Relaxed structures: I4/mmm Cs2HgO2(001) on P4mm BaTiO3(100)

4 cells of Cs2HgO2(001) on 5 of BaTiO3(100), with [100] along [02-1]; the film is strained by +3.6% and +2.0% in the plane and −1.7% along its normal. The learned potential PET-MAD placed the film on the substrate, for up to three pairs of terminations. DFT then relaxed up to 6 Å on each side of the interface, with the rest of the substrate held and the rest of the film rigid, and the same atoms of each slab alone.

The interface (25 Ba, 24 Cs, 12 Hg, 99 O and 25 Ti atoms), relaxed in r2SCAN+rVV10:
185
Lattice="-7.9523 4.0379 0 -3.9762 -8.0758 0 0 0 53.76" pbc="T T F"
O -5.971 -6.108 6.905
O -9.947 -2.07 6.905
O -5.971 -2.07 6.905
O -1.995 -2.07 6.905
O -5.971 1.968 6.905
Ba -3.967 -8.055 6.95
Ba -7.943 -4.018 6.95
Ba -3.967 -4.018 6.95
Ba -7.943 0.02 6.95
Ba -3.966 0.02 6.95
O -3.985 -6.096 8.816
Ti -5.949 -6.001 8.798
O -9.943 -4.107 8.808
O -5.966 -4.107 8.808
O -7.961 -2.058 8.816
O -3.985 -2.058 8.816
Ti -9.925 -1.964 8.798
Ti -5.949 -1.964 8.798
Ti -1.972 -1.964 8.798
O -9.943 -0.069 8.808
O -5.966 -0.069 8.808
O -1.99 -0.069 8.808
O -7.961 1.98 8.816
O -3.985 1.98 8.816
Ti -5.949 2.074 8.798
O -5.966 -6.103 10.845
O -9.943 -2.065 10.845
O -5.966 -2.065 10.845
O -1.99 -2.065 10.845
O -5.966 1.973 10.845
Ba -3.973 -8.062 10.855
Ba -7.949 -4.024 10.855
Ba -3.973 -4.024 10.855
Ba -7.949 0.014 10.855
Ba -3.973 0.014 10.855
O -3.976 -6.101 12.816
Ti -5.964 -5.989 12.816
O -9.94 -4.123 12.816
O -5.964 -4.123 12.816
O -7.952 -2.064 12.816
O -3.976 -2.063 12.816
Ti -9.94 -1.951 12.816
Ti -5.964 -1.951 12.816
Ti -1.988 -1.951 12.816
O -9.94 -0.085 12.816
O -5.964 -0.085 12.816
O -1.988 -0.085 12.816
O -7.952 1.974 12.816
O -3.976 1.974 12.816
Ti -5.964 2.087 12.816
Ba -3.976 -8.063 14.804
O -5.964 -6.101 14.804
Ba -7.952 -4.025 14.804
Ba -3.976 -4.025 14.804
O -9.94 -2.064 14.804
O -5.964 -2.063 14.804
O -1.988 -2.063 14.804
Ba -7.952 0.013 14.804
Ba -3.976 0.013 14.804
O -5.964 1.974 14.804
O -3.976 -6.101 16.792
Ti -5.964 -5.989 16.792
O -9.94 -4.123 16.792
O -5.964 -4.123 16.792
O -7.952 -2.064 16.792
O -3.976 -2.063 16.792
Ti -9.94 -1.951 16.792
Ti -5.964 -1.951 16.792
Ti -1.988 -1.951 16.792
O -9.94 -0.085 16.792
O -5.964 -0.085 16.792
O -1.988 -0.085 16.792
O -7.952 1.974 16.792
O -3.976 1.974 16.792
Ti -5.964 2.087 16.792
Ba -3.976 -8.063 18.78
O -5.964 -6.101 18.78
Ba -7.952 -4.025 18.78
Ba -3.976 -4.025 18.78
O -9.94 -2.064 18.78
O -5.964 -2.063 18.78
O -1.988 -2.063 18.78
Ba -7.952 0.013 18.78
Ba -3.976 0.013 18.78
O -5.964 1.974 18.78
Ti -5.916 -5.984 20.732
Ti -9.882 -1.934 20.73
Ti -1.95 -1.95 20.729
Ti -5.902 2.082 20.728
O -4.022 -6.122 20.784
O -5.981 -4.158 20.767
O -9.953 -4.147 20.781
O -8.009 -2.072 20.759
O -3.977 -2.08 20.765
Ti -5.908 -1.935 20.828
O -9.961 -0.105 20.779
O -5.972 -0.068 20.765
O -2.005 -0.112 20.782
O -7.99 1.955 20.785
O -4.01 1.958 20.776
O -5.97 -2.069 22.672
O -5.98 -6.126 22.772
O -9.918 -2.067 22.771
O -1.996 -2.093 22.784
O -5.952 1.951 22.778
Ba -7.946 4.03 22.822
Ba -7.89 -3.981 22.87
Ba -4.054 -3.996 22.885
Ba -4.032 -0.078 22.863
Ba -7.893 -0.048 22.864
Ti -6.077 -6.084 24.606
Ti -2.031 -1.999 24.61
Ti -9.991 -1.926 24.596
Ti -5.992 2.085 24.6
O -3.852 -6.164 24.791
O -9.863 -4.188 24.766
O -9.894 -0.113 24.764
O -1.93 -0.141 24.759
O -7.868 1.929 24.782
O -3.945 1.867 24.776
O -5.94 -4.308 24.876
O -7.903 -2.095 24.899
O -3.861 -2.104 24.878
O -5.947 -0.101 24.914
Ti -6.067 -1.871 25.267
O -6.001 -1.998 27.084
Cs -4.379 -4.873 27.455
Cs -8.912 -3.543 27.514
Cs -2.947 -0.449 27.567
Cs -7.394 1.169 27.633
O -3.898 -7.816 28.21
O -2.203 -3.315 28.336
O -4.458 1.885 28.296
Hg -5.946 -1.944 29.126
Hg -3.969 -7.966 30.143
Hg -2.074 -3.761 30.222
Hg -4.163 1.992 30.212
O -5.924 -1.937 31.057
O -0.052 -0.023 32.115
O -7.901 -6.015 32.162
O -9.925 -0.08 32.153
Cs -5.016 -4.988 32.349
Cs -8.993 -2.969 32.349
Cs -3.028 -0.95 32.349
Cs -7.005 1.069 32.349
Cs -4.024 -8.017 34.847
Cs -8 -5.998 34.847
Cs -2.036 -3.979 34.847
Cs -6.012 -1.96 34.847
O -5.015 -4.991 35.201
O -8.991 -2.972 35.201
O -3.027 -0.953 35.201
O -7.003 1.066 35.201
Hg -5.017 -4.99 37.183
Hg -8.993 -2.971 37.183
Hg -3.029 -0.952 37.183
Hg -7.005 1.067 37.183
O -5.016 -4.991 39.165
O -8.992 -2.972 39.165
O -3.028 -0.953 39.165
O -7.005 1.066 39.165
Cs -4.022 -8.017 39.518
Cs -7.999 -5.998 39.518
Cs -2.034 -3.979 39.518
Cs -6.011 -1.96 39.518
Cs -5.018 -4.989 42.017
Cs -8.995 -2.97 42.017
Cs -3.03 -0.951 42.017
Cs -7.006 1.068 42.017
O -4.021 -8.019 42.37
O -7.997 -6 42.37
O -2.033 -3.981 42.37
O -6.009 -1.962 42.37
Hg -4.021 -8.013 44.336
Hg -7.997 -5.994 44.336
Hg -2.033 -3.975 44.336
Hg -6.009 -1.956 44.336
O -4.016 -8.009 46.299
O -7.992 -5.99 46.299
O -2.028 -3.971 46.299
O -6.004 -1.952 46.299
Cs -5.016 -4.984 46.77
Cs -8.992 -2.965 46.77
Cs -3.028 -0.946 46.77
Cs -7.004 1.073 46.77

The strained slab of I4/mmm Cs2HgO2(001) alone (24 Cs, 12 Hg and 24 O atoms), relaxed in r2SCAN+rVV10:
60
Lattice="-7.9523 4.0379 0 -3.9762 -8.0758 0 0 0 33.6" pbc="T T F"
Cs -4.982 -5.042 7.292
Cs -8.959 -3.026 7.29
Cs -2.99 -1.006 7.29
Cs -6.968 1.008 7.293
O -3.978 -8.056 7.691
O -7.954 -6.04 7.691
O -1.987 -4.019 7.691
O -5.965 -2.003 7.692
Hg -1.999 -4.032 9.655
Hg -5.975 -2.014 9.656
Hg -0.012 0.007 9.655
Hg -3.988 2.024 9.655
O -2.009 -4.042 11.621
O -5.984 -2.024 11.622
O -0.021 -0.004 11.621
O -3.997 2.015 11.621
Cs -4.986 -5.052 11.977
Cs -8.962 -3.033 11.977
Cs -2.998 -1.014 11.977
Cs -6.974 1.005 11.977
Cs -2.006 -4.043 14.476
Cs -5.982 -2.024 14.476
Cs -0.018 -0.005 14.476
Cs -3.994 2.014 14.476
O -4.985 -5.054 14.829
O -8.961 -3.035 14.829
O -2.997 -1.016 14.829
O -6.973 1.003 14.829
Hg -4.987 -5.053 16.811
Hg -8.963 -3.035 16.811
Hg -2.999 -1.016 16.811
Hg -6.975 1.003 16.811
O -4.986 -5.054 18.793
O -8.962 -3.035 18.793
O -2.998 -1.016 18.793
O -6.974 1.003 18.793
Cs -2.004 -4.042 19.147
Cs -5.98 -2.023 19.147
Cs -0.016 -0.004 19.147
Cs -3.992 2.015 19.147
Cs -4.988 -5.052 21.645
Cs -8.964 -3.033 21.645
Cs -3 -1.014 21.645
Cs -6.976 1.005 21.645
O -2.003 -4.045 21.998
O -5.979 -2.026 21.998
O -0.015 -0.007 21.998
O -3.991 2.012 21.998
Hg -2.002 -4.039 23.964
Hg -5.979 -2.02 23.964
Hg -0.014 -0.001 23.964
Hg -3.991 2.018 23.964
O -1.998 -4.034 25.928
O -5.974 -2.015 25.928
O -0.01 0.004 25.928
O -3.986 2.023 25.928
Cs -4.986 -5.047 26.398
Cs -8.962 -3.028 26.398
Cs -2.998 -1.009 26.398
Cs -6.974 1.01 26.398

The interface (25 Ba, 24 Cs, 12 Hg, 99 O and 25 Ti atoms), relaxed in r2SCAN+rVV10:
185
Lattice="-7.9523 4.0379 0 -3.9762 -8.0758 0 0 0 53.76" pbc="T T F"
O -3.88 -6.147 7.045
O -7.856 -2.109 7.045
O -3.88 -2.109 7.045
O -7.856 1.929 7.045
O -3.88 1.929 7.045
O -9.894 -4.188 7.067
O -5.917 -4.189 7.067
O -9.893 -0.151 7.067
O -5.917 -0.151 7.067
O -1.941 -0.151 7.067
Ti -6.04 -5.98 7.178
Ti -10.016 -1.942 7.178
Ti -6.04 -1.942 7.178
Ti -2.064 -1.942 7.178
Ti -6.04 2.096 7.178
Ba -7.971 -4.029 8.978
Ba -3.995 -4.029 8.978
Ba -7.971 0.009 8.978
Ba -3.995 0.009 8.978
Ba -0.019 0.009 8.978
O -5.942 -6.109 9.058
O -9.918 -2.072 9.058
O -5.942 -2.072 9.058
O -1.966 -2.072 9.058
O -5.942 1.966 9.058
O -3.928 -6.114 11.045
O -9.921 -4.141 11.048
O -5.945 -4.141 11.048
O -7.904 -2.076 11.045
O -3.928 -2.076 11.045
O -9.921 -0.103 11.048
O -5.945 -0.103 11.048
O -1.969 -0.103 11.048
O -7.904 1.962 11.045
O -3.928 1.962 11.045
Ti -6.033 -5.975 11.063
Ti -10.009 -1.937 11.063
Ti -6.033 -1.937 11.063
Ti -2.057 -1.937 11.063
Ti -6.033 2.101 11.063
Ba -3.976 -8.063 13.031
O -5.964 -6.101 13.031
Ba -7.952 -4.025 13.031
Ba -3.976 -4.025 13.031
O -9.94 -2.064 13.031
O -5.964 -2.063 13.031
O -1.988 -2.063 13.031
Ba -7.952 0.013 13.031
Ba -3.976 0.013 13.031
O -5.964 1.974 13.031
O -3.976 -6.101 15.019
Ti -5.964 -5.989 15.019
O -9.94 -4.123 15.019
O -5.964 -4.123 15.019
O -7.952 -2.064 15.019
O -3.976 -2.063 15.019
Ti -9.94 -1.951 15.019
Ti -5.964 -1.951 15.019
Ti -1.988 -1.951 15.019
O -9.94 -0.085 15.019
O -5.964 -0.085 15.019
O -1.988 -0.085 15.019
O -7.952 1.974 15.019
O -3.976 1.974 15.019
Ti -5.964 2.087 15.019
Ba -3.976 -8.063 17.007
O -5.964 -6.101 17.007
Ba -7.952 -4.025 17.007
Ba -3.976 -4.025 17.007
O -9.94 -2.064 17.007
O -5.964 -2.063 17.007
O -1.988 -2.063 17.007
Ba -7.952 0.013 17.007
Ba -3.976 0.013 17.007
O -5.964 1.974 17.007
O -3.976 -6.101 18.995
Ti -5.964 -5.989 18.995
O -9.94 -4.123 18.995
O -5.964 -4.123 18.995
O -7.952 -2.064 18.995
O -3.976 -2.063 18.995
Ti -9.94 -1.951 18.995
Ti -5.964 -1.951 18.995
Ti -1.988 -1.951 18.995
O -9.94 -0.085 18.995
O -5.964 -0.085 18.995
O -1.988 -0.085 18.995
O -7.952 1.974 18.995
O -3.976 1.974 18.995
Ti -5.964 2.087 18.995
Ba -3.986 -8.06 20.953
O -5.97 -6.096 20.977
Ba -7.959 -4.022 20.957
Ba -3.976 -4.035 20.955
O -9.934 -2.065 20.975
O -5.967 -2.07 20.977
O -1.985 -2.071 20.953
Ba -7.944 0.017 20.955
Ba -3.983 0.006 20.954
O -5.957 1.984 20.974
O -3.974 -6.081 23.004
Ti -6.022 -5.986 23.006
O -9.937 -4.08 23.001
O -5.975 -4.105 23.008
O -7.94 -2.056 23.011
O -3.973 -2.077 22.979
Ti -9.928 -1.956 23.012
Ti -5.979 -1.997 23.011
Ti -2.008 -1.988 23.004
O -9.924 -0.069 22.973
O -5.955 -0.083 23.01
O -2.005 -0.072 22.983
O -7.93 1.996 22.974
O -3.983 1.984 22.984
Ti -5.968 2.118 23.012
Ba -4.051 -8.009 24.791
Ba -4.011 -0.044 24.821
Ba -7.87 0.073 24.842
O -6.009 -6.124 24.916
Ba -3.958 -4.104 24.868
O -5.928 -2.087 24.927
O -1.971 -2.102 24.861
O -9.928 -2.026 24.927
O -5.966 2.021 24.921
Ba -7.99 -3.979 25.015
Cs -6.813 -6.586 27.806
Cs -5.205 -2.445 27.824
Cs -9.374 -0.928 27.842
O -8.141 -3.778 27.942
Cs -6.974 2.924 27.878
O -4.236 -5.41 28.132
O -6.449 0.165 28.137
O -2.143 -1.437 28.169
Hg -8.113 -3.759 29.922
Hg -4.183 -5.628 30.085
Hg -2.161 -1.628 30.111
Hg -6.255 0.215 30.093
O -8.111 -3.747 31.885
O -4.142 -5.82 32.037
O -6.097 0.276 32.047
O -2.168 -1.793 32.075
Cs -5.154 -2.733 32.361
Cs -9.13 -0.714 32.361
Cs -3.166 1.305 32.361
Cs -7.142 3.324 32.361
Cs -4.162 -5.762 34.859
Cs -8.138 -3.743 34.859
Cs -2.174 -1.724 34.859
Cs -6.15 0.295 34.859
O -5.153 -2.735 35.213
O -9.129 -0.716 35.213
O -3.165 1.302 35.213
O -7.141 3.321 35.213
Hg -5.154 -2.735 37.195
Hg -9.131 -0.716 37.195
Hg -3.166 1.303 37.195
Hg -7.143 3.322 37.195
O -5.154 -2.736 39.177
O -9.13 -0.717 39.177
O -3.166 1.302 39.177
O -7.142 3.321 39.177
Cs -4.16 -5.762 39.53
Cs -8.136 -3.743 39.53
Cs -2.172 -1.724 39.53
Cs -6.148 0.295 39.53
Cs -5.156 -2.734 42.029
Cs -9.132 -0.715 42.029
Cs -3.168 1.304 42.029
Cs -7.144 3.323 42.029
O -4.159 -5.764 42.382
O -8.135 -3.745 42.382
O -2.171 -1.726 42.382
O -6.147 0.293 42.382
Hg -4.158 -5.758 44.348
Hg -8.134 -3.739 44.348
Hg -2.17 -1.72 44.348
Hg -6.146 0.299 44.348
O -4.154 -5.753 46.312
O -8.13 -3.735 46.312
O -2.166 -1.716 46.312
O -6.142 0.303 46.312
Cs -5.154 -2.729 46.782
Cs -9.13 -0.71 46.782
Cs -3.166 1.309 46.782
Cs -7.142 3.328 46.782
